Relaxed point defects in Pt2Te (P63/mmc)

Each is one defect in a periodic cell, named by the atoms that it adds and removes. Nearby atoms may have rearranged, and its site needn't be the most stable one. Unless it was free, the lattice is the bulk crystal's, which may come from another functional.

One interstitial N atom (NPt48Te24), relaxed in r2SCAN with the lattice free:
73
Lattice="0 0 8.9133 11.7308 6.7728 0 -11.7308 6.7728 0" pbc="T T T"
Pt 0.011 2.11 0.66
Pt -3.911 2.266 0.708
Pt -5.857 5.647 0.734
Pt -1.944 5.643 0.734
Pt 1.966 5.643 0.734
Pt 5.88 5.647 0.734
Pt -9.895 5.721 0.66
Pt -7.798 9.039 0.708
Pt -3.897 9.035 0.734
Pt 0.011 9.019 0.708
Pt 3.919 9.035 0.734
Pt -1.814 12.494 0.66
N -11.72 6.775 1.127
Te -1.934 3.374 2.133
Te 1.956 3.374 2.133
Te -7.827 6.773 2.133
Te 7.849 6.773 2.133
Te -1.937 10.177 2.133
Te 1.959 10.177 2.133
Te -5.858 3.39 2.243
Te -3.899 6.775 2.2
Te 0.011 6.771 2.243
Te 3.921 6.775 2.2
Te -5.851 10.163 2.243
Te -11.72 6.775 3.154
Pt -3.908 2.265 3.645
Pt -7.801 9.037 3.645
Pt 0.011 9.023 3.645
Pt 0.011 2.429 3.747
Pt -9.618 5.561 3.747
Pt -5.85 5.648 3.678
Pt -1.947 5.649 3.678
Pt 1.97 5.649 3.678
Pt 5.872 5.648 3.678
Pt -3.9 9.028 3.678
Pt 3.922 9.028 3.678
Pt -2.091 12.334 3.747
Pt -1.994 1.16 5.178
Pt -7.718 4.465 5.23
Pt -3.907 4.504 5.175
Pt 3.929 4.504 5.175
Pt 0.011 4.623 5.23
Pt -9.715 7.933 5.177
Pt -5.862 7.917 5.175
Pt -1.928 7.904 5.175
Pt 1.951 7.904 5.175
Pt 5.884 7.917 5.175
Pt -3.99 11.238 5.23
Pt 0.011 11.232 5.177
Te -1.942 3.41 6.628
Te 1.965 3.41 6.628
Te -7.792 6.763 6.628
Te -3.899 6.775 6.634
Te 3.921 6.775 6.634
Te 7.814 6.763 6.628
Te -1.963 10.152 6.628
Te 1.986 10.152 6.628
Te -11.72 6.775 6.721
Te -5.823 3.37 6.756
Te 0.011 6.811 6.756
Te -5.886 10.143 6.756
Pt -1.989 1.157 8.085
Pt -3.895 4.531 8.143
Pt 3.917 4.531 8.143
Pt -9.719 7.93 8.085
Pt -5.844 7.894 8.143
Pt -1.958 7.9 8.143
Pt 1.98 7.9 8.143
Pt 5.867 7.894 8.143
Pt 0.011 11.238 8.085
Pt -7.853 4.543 8.185
Pt 0.011 4.467 8.185
Pt -3.855 11.316 8.185
